Relaxed surfaces of Cr3C2 (Fddd)

Miller indices refer to the conventional cell with roughly a = 5.8 Å, b = 8.1 Å, c = 17.3 Å. A slab's termination, or an adsorbate's site, needn't be the most stable one. Unless it was free, the lattice is the bulk crystal's, which may come from another functional.

A (010) slab (24 C and 36 Cr atoms), relaxed in RPBE:
60
Lattice="5.6383 0 0 -2.8191 8.5517 0 0 0 24.5605" pbc="T T F"
C 2.111 0.694 7.065
C 2.117 3.582 7.065
C -0.692 6.322 7.137
C 2.101 6.505 7.137
Cr 3.409 2.116 7.349
Cr 0.82 2.16 7.349
Cr 0.802 5.089 7.411
Cr 3.424 5.073 7.386
Cr 0.608 7.738 7.411
Cr -2.015 7.754 7.386
Cr 2.102 0.733 9.166
C 0.709 2.144 9.225
C 3.519 2.132 9.225
Cr 2.127 3.543 9.166
Cr 4.95 0.739 9.333
Cr -0.721 3.537 9.333
C 3.523 5.004 9.255
Cr -0.696 6.428 9.277
Cr 2.106 6.399 9.277
C -2.113 7.823 9.255
Cr 3.564 5.044 11.215
Cr -2.154 7.784 11.215
C 4.934 0.723 11.268
Cr 0.669 2.141 11.263
Cr 3.56 2.135 11.263
C -0.705 3.553 11.268
C -0.707 6.431 11.281
C 2.117 6.397 11.281
Cr 0.67 5.042 11.351
Cr 0.739 7.785 11.351
Cr 4.899 0.766 13.21
Cr -0.67 3.509 13.21
Cr 2.154 0.768 13.345
C 0.707 2.121 13.28
C 3.522 2.155 13.28
Cr 2.075 3.508 13.345
C 0.705 4.999 13.293
Cr -0.669 6.411 13.297
Cr 2.078 6.416 13.297
C 0.705 7.829 13.293
Cr 0.721 5.015 15.227
Cr 0.689 7.813 15.227
C 2.113 0.728 15.305
Cr 0.696 2.123 15.284
Cr 3.532 2.152 15.284
C 2.115 3.548 15.305
C -0.709 6.408 15.336
C 2.119 6.42 15.336
Cr 3.511 5.009 15.395
Cr -2.102 7.819 15.395
Cr 5.03 0.813 17.15
Cr -0.802 3.463 17.15
Cr 2.015 0.797 17.174
Cr 2.214 3.478 17.174
Cr -0.82 6.392 17.212
Cr 2.229 6.436 17.212
C 3.537 2.046 17.423
C 0.692 2.229 17.423
C 3.521 4.97 17.495
C -2.111 7.858 17.495

A (010) slab with N added as an adsorbate (48 C, 72 Cr and 1 N atoms), relaxed in RPBE with the first 60 atoms held:
121
Lattice="2.8191 8.5517 0 -11.2766 0 0 0 0 24.5605" pbc="T T F"
C -9.165 0.694 5.815
C -3.527 0.694 5.815
C -9.159 3.582 5.815
C -3.521 3.582 5.815
C -6.33 6.322 5.887
C -0.692 6.322 5.887
C -3.537 6.505 5.887
C 2.101 6.505 5.887
Cr -7.868 2.116 6.099
Cr -2.229 2.116 6.099
Cr -10.457 2.16 6.099
Cr -4.818 2.16 6.099
Cr -7.852 5.073 6.136
Cr -2.214 5.073 6.136
Cr -7.653 7.754 6.136
Cr -2.015 7.754 6.136
Cr -4.837 5.089 6.161
Cr 0.802 5.089 6.161
Cr -5.03 7.738 6.161
Cr 0.608 7.738 6.161
Cr -9.175 0.733 7.916
Cr -3.536 0.733 7.916
Cr -9.15 3.543 7.916
Cr -3.511 3.543 7.916
C -10.567 2.144 7.975
C -7.757 2.132 7.975
C -4.929 2.144 7.975
C -2.119 2.132 7.975
C -7.754 5.004 8.005
C -2.115 5.004 8.005
Cr -6.335 6.428 8.027
Cr -3.532 6.399 8.027
Cr -0.696 6.428 8.027
Cr 2.106 6.399 8.027
C -7.752 7.823 8.005
C -2.113 7.823 8.005
Cr -6.327 0.739 8.083
Cr -0.689 0.739 8.083
Cr -6.359 3.537 8.083
Cr -0.721 3.537 8.083
C -6.343 0.723 10.018
C -0.705 0.723 10.018
Cr -7.717 2.135 10.013
Cr -4.97 2.141 10.013
Cr -2.078 2.135 10.013
Cr 0.669 2.141 10.013
C -6.343 3.553 10.018
C -0.705 3.553 10.018
Cr -7.713 5.044 9.965
Cr -2.075 5.044 9.965
C -9.16 6.397 10.031
C -6.345 6.431 10.031
C -3.522 6.397 10.031
C -0.707 6.431 10.031
Cr -7.792 7.784 9.965
Cr -2.154 7.784 9.965
Cr -4.968 5.042 10.101
Cr 0.67 5.042 10.101
Cr -4.899 7.785 10.101
Cr 0.739 7.785 10.101
Cr -6.38 0.773 11.967
Cr -0.742 0.772 11.969
C -10.57 2.125 12.036
C -4.928 2.122 12.019
C -7.753 2.158 12.032
C -2.117 2.156 12.027
Cr -6.305 3.511 11.952
Cr -0.672 3.513 11.964
C -4.94 4.992 12.05
C 0.706 4.999 12.039
Cr -6.306 6.401 12.045
Cr -3.569 6.399 12.044
Cr -0.666 6.414 12.047
Cr 2.08 6.41 12.045
C -4.936 7.828 12.033
C 0.708 7.831 12.046
Cr -9.121 0.778 12.1
Cr -3.484 0.766 12.099
Cr -9.196 3.511 12.099
Cr -3.563 3.519 12.112
Cr -4.936 7.836 13.949
Cr -7.735 2.133 14.044
Cr -4.951 2.095 14.019
Cr 0.694 2.126 14.045
Cr -2.102 2.156 14.036
Cr 0.724 5.017 13.963
Cr 0.696 7.824 13.985
C -9.157 0.731 14.063
C -3.521 0.739 14.057
C -9.16 3.542 14.058
C -3.52 3.535 14.06
Cr -7.805 5.032 14.128
Cr -4.905 5.04 14.051
Cr -2.087 5 14.123
C -6.357 6.419 14.072
C -3.496 6.424 14.075
C -0.706 6.425 14.085
C 2.114 6.437 14.086
Cr -2.119 7.835 14.149
Cr -7.726 7.826 14.153
Cr -9.258 0.786 15.941
Cr -6.266 0.809 15.902
Cr -3.615 0.798 15.929
Cr -0.62 0.8 15.909
Cr -9.046 3.448 15.926
Cr -0.824 3.425 15.904
Cr -3.535 3.602 15.933
Cr -6.349 3.551 15.97
Cr -6.408 6.257 15.961
Cr -3.449 6.315 15.964
Cr -0.826 6.437 15.961
Cr -9.043 6.481 15.97
C -4.954 2.164 16.134
C -2.114 2.05 16.181
C -7.727 2.065 16.173
C 0.692 2.206 16.181
C -7.858 4.975 16.219
C -2.014 4.966 16.204
N -4.937 5.067 16.234
C -2.136 7.843 16.241
C -7.729 7.852 16.246

A (010) slab with N added as an adsorbate (48 C, 72 Cr and 1 N atoms), relaxed in RPBE with the first 60 atoms held:
121
Lattice="2.8191 8.5517 0 -11.2766 0 0 0 0 24.5605" pbc="T T F"
C -9.165 0.694 5.815
C -3.527 0.694 5.815
C -9.159 3.582 5.815
C -3.521 3.582 5.815
C -6.33 6.322 5.887
C -0.692 6.322 5.887
C -3.537 6.505 5.887
C 2.101 6.505 5.887
Cr -7.868 2.116 6.099
Cr -2.229 2.116 6.099
Cr -10.457 2.16 6.099
Cr -4.818 2.16 6.099
Cr -7.852 5.073 6.136
Cr -2.214 5.073 6.136
Cr -7.653 7.754 6.136
Cr -2.015 7.754 6.136
Cr -4.837 5.089 6.161
Cr 0.802 5.089 6.161
Cr -5.03 7.738 6.161
Cr 0.608 7.738 6.161
Cr -9.175 0.733 7.916
Cr -3.536 0.733 7.916
Cr -9.15 3.543 7.916
Cr -3.511 3.543 7.916
C -10.567 2.144 7.975
C -7.757 2.132 7.975
C -4.929 2.144 7.975
C -2.119 2.132 7.975
C -7.754 5.004 8.005
C -2.115 5.004 8.005
Cr -6.335 6.428 8.027
Cr -3.532 6.399 8.027
Cr -0.696 6.428 8.027
Cr 2.106 6.399 8.027
C -7.752 7.823 8.005
C -2.113 7.823 8.005
Cr -6.327 0.739 8.083
Cr -0.689 0.739 8.083
Cr -6.359 3.537 8.083
Cr -0.721 3.537 8.083
C -6.343 0.723 10.018
C -0.705 0.723 10.018
Cr -7.717 2.135 10.013
Cr -4.97 2.141 10.013
Cr -2.078 2.135 10.013
Cr 0.669 2.141 10.013
C -6.343 3.553 10.018
C -0.705 3.553 10.018
Cr -7.713 5.044 9.965
Cr -2.075 5.044 9.965
C -9.16 6.397 10.031
C -6.345 6.431 10.031
C -3.522 6.397 10.031
C -0.707 6.431 10.031
Cr -7.792 7.784 9.965
Cr -2.154 7.784 9.965
Cr -4.968 5.042 10.101
Cr 0.67 5.042 10.101
Cr -4.899 7.785 10.101
Cr 0.739 7.785 10.101
Cr -6.377 0.766 11.959
Cr -0.741 0.768 11.963
C -10.568 2.12 12.029
C -4.932 2.122 12.032
C -7.754 2.154 12.032
C -2.118 2.156 12.029
Cr -6.31 3.51 11.959
Cr -0.668 3.508 11.963
C -4.935 5 12.044
C 0.706 5 12.039
Cr -6.309 6.412 12.048
Cr -3.558 6.415 12.048
Cr -0.672 6.412 12.047
Cr 2.082 6.416 12.047
C -4.932 7.828 12.044
C 0.704 7.828 12.039
Cr -9.122 0.766 12.098
Cr -3.488 0.768 12.098
Cr -9.199 3.508 12.098
Cr -3.564 3.509 12.098
Cr -4.941 2.125 14.037
Cr 0.691 2.121 14.037
Cr -7.745 2.151 14.037
Cr -2.1 2.155 14.037
Cr -4.922 5.011 13.981
Cr 0.718 5.01 13.954
Cr -4.945 7.816 13.981
Cr 0.691 7.817 13.954
C -9.163 0.728 14.052
C -3.525 0.727 14.06
C -9.161 3.549 14.06
C -3.523 3.548 14.052
Cr -2.117 5.014 14.147
C -6.351 6.412 14.082
C -3.516 6.415 14.082
C -0.697 6.405 14.107
C 2.106 6.422 14.107
Cr -7.75 7.813 14.147
Cr -7.781 5.024 14.15
Cr -2.086 7.803 14.15
Cr -9.246 0.804 15.916
Cr -6.266 0.814 15.892
Cr -3.644 0.802 15.926
Cr -0.59 0.826 15.901
Cr -0.82 3.45 15.901
Cr -9.042 3.473 15.926
Cr -6.421 3.462 15.892
Cr -3.44 3.472 15.916
Cr -6.421 6.394 15.958
Cr -3.446 6.434 15.958
Cr -9.059 6.43 16.055
Cr -0.808 6.396 16.055
C -2.106 2.041 16.174
C -7.736 2.056 16.177
C -4.95 2.22 16.177
C 0.696 2.234 16.174
C -7.711 4.974 16.227
C -2.156 4.974 16.227
C -7.711 7.853 16.227
C -2.156 7.854 16.227
N 0.705 6.412 16.945

A (010) slab with O added as an adsorbate (48 C, 72 Cr and 1 O atoms), relaxed in RPBE with the first 60 atoms held:
121
Lattice="2.8191 8.5517 0 -11.2766 0 0 0 0 24.5605" pbc="T T F"
C -9.165 0.694 5.815
C -3.527 0.694 5.815
C -9.159 3.582 5.815
C -3.521 3.582 5.815
C -6.33 6.322 5.887
C -0.692 6.322 5.887
C -3.537 6.505 5.887
C 2.101 6.505 5.887
Cr -7.868 2.116 6.099
Cr -2.229 2.116 6.099
Cr -10.457 2.16 6.099
Cr -4.818 2.16 6.099
Cr -7.852 5.073 6.136
Cr -2.214 5.073 6.136
Cr -7.653 7.754 6.136
Cr -2.015 7.754 6.136
Cr -4.837 5.089 6.161
Cr 0.802 5.089 6.161
Cr -5.03 7.738 6.161
Cr 0.608 7.738 6.161
Cr -9.175 0.733 7.916
Cr -3.536 0.733 7.916
Cr -9.15 3.543 7.916
Cr -3.511 3.543 7.916
C -10.567 2.144 7.975
C -7.757 2.132 7.975
C -4.929 2.144 7.975
C -2.119 2.132 7.975
C -7.754 5.004 8.005
C -2.115 5.004 8.005
Cr -6.335 6.428 8.027
Cr -3.532 6.399 8.027
Cr -0.696 6.428 8.027
Cr 2.106 6.399 8.027
C -7.752 7.823 8.005
C -2.113 7.823 8.005
Cr -6.327 0.739 8.083
Cr -0.689 0.739 8.083
Cr -6.359 3.537 8.083
Cr -0.721 3.537 8.083
C -6.343 0.723 10.018
C -0.705 0.723 10.018
Cr -7.717 2.135 10.013
Cr -4.97 2.141 10.013
Cr -2.078 2.135 10.013
Cr 0.669 2.141 10.013
C -6.343 3.553 10.018
C -0.705 3.553 10.018
Cr -7.713 5.044 9.965
Cr -2.075 5.044 9.965
C -9.16 6.397 10.031
C -6.345 6.431 10.031
C -3.522 6.397 10.031
C -0.707 6.431 10.031
Cr -7.792 7.784 9.965
Cr -2.154 7.784 9.965
Cr -4.968 5.042 10.101
Cr 0.67 5.042 10.101
Cr -4.899 7.785 10.101
Cr 0.739 7.785 10.101
Cr -6.377 0.765 11.957
Cr -0.743 0.768 11.961
C -10.568 2.119 12.028
C -4.932 2.122 12.033
C -7.754 2.154 12.033
C -2.119 2.157 12.028
Cr -6.309 3.51 11.958
Cr -0.667 3.508 11.961
C -4.935 5.001 12.044
C 0.705 4.999 12.035
Cr -6.311 6.411 12.048
Cr -3.556 6.417 12.048
Cr -0.672 6.414 12.048
Cr 2.081 6.413 12.048
C -4.932 7.827 12.044
C 0.704 7.828 12.035
Cr -9.121 0.766 12.098
Cr -3.487 0.768 12.095
Cr -9.199 3.507 12.095
Cr -3.565 3.51 12.098
Cr -7.745 2.145 14.037
Cr -4.942 2.13 14.037
Cr 0.691 2.115 14.033
Cr -2.101 2.16 14.032
Cr -4.92 5.015 13.981
Cr 0.716 5.011 13.953
Cr -4.947 7.813 13.981
Cr 0.693 7.816 13.953
C -9.165 0.721 14.051
C -3.525 0.73 14.054
C -9.161 3.546 14.054
C -3.521 3.554 14.051
C -6.353 6.409 14.084
C -3.513 6.419 14.084
C -0.691 6.407 14.121
C 2.101 6.421 14.121
Cr -7.789 5.026 14.154
Cr -2.113 5.018 14.152
Cr -7.754 7.809 14.152
Cr -2.078 7.801 14.154
Cr -9.25 0.796 15.916
Cr -6.259 0.816 15.898
Cr -3.643 0.818 15.917
Cr -0.591 0.83 15.885
Cr -0.818 3.446 15.885
Cr -9.043 3.457 15.917
Cr -6.427 3.46 15.899
Cr -3.437 3.479 15.916
Cr -6.44 6.39 15.96
Cr -3.427 6.437 15.96
Cr -9.071 6.433 16.068
Cr -0.796 6.394 16.068
C -7.735 2.045 16.181
C -2.106 2.043 16.172
C -4.951 2.23 16.181
C 0.696 2.233 16.172
C -7.736 4.973 16.23
C -2.136 4.977 16.229
C -7.731 7.85 16.229
C -2.131 7.854 16.23
O 0.705 6.413 17.049
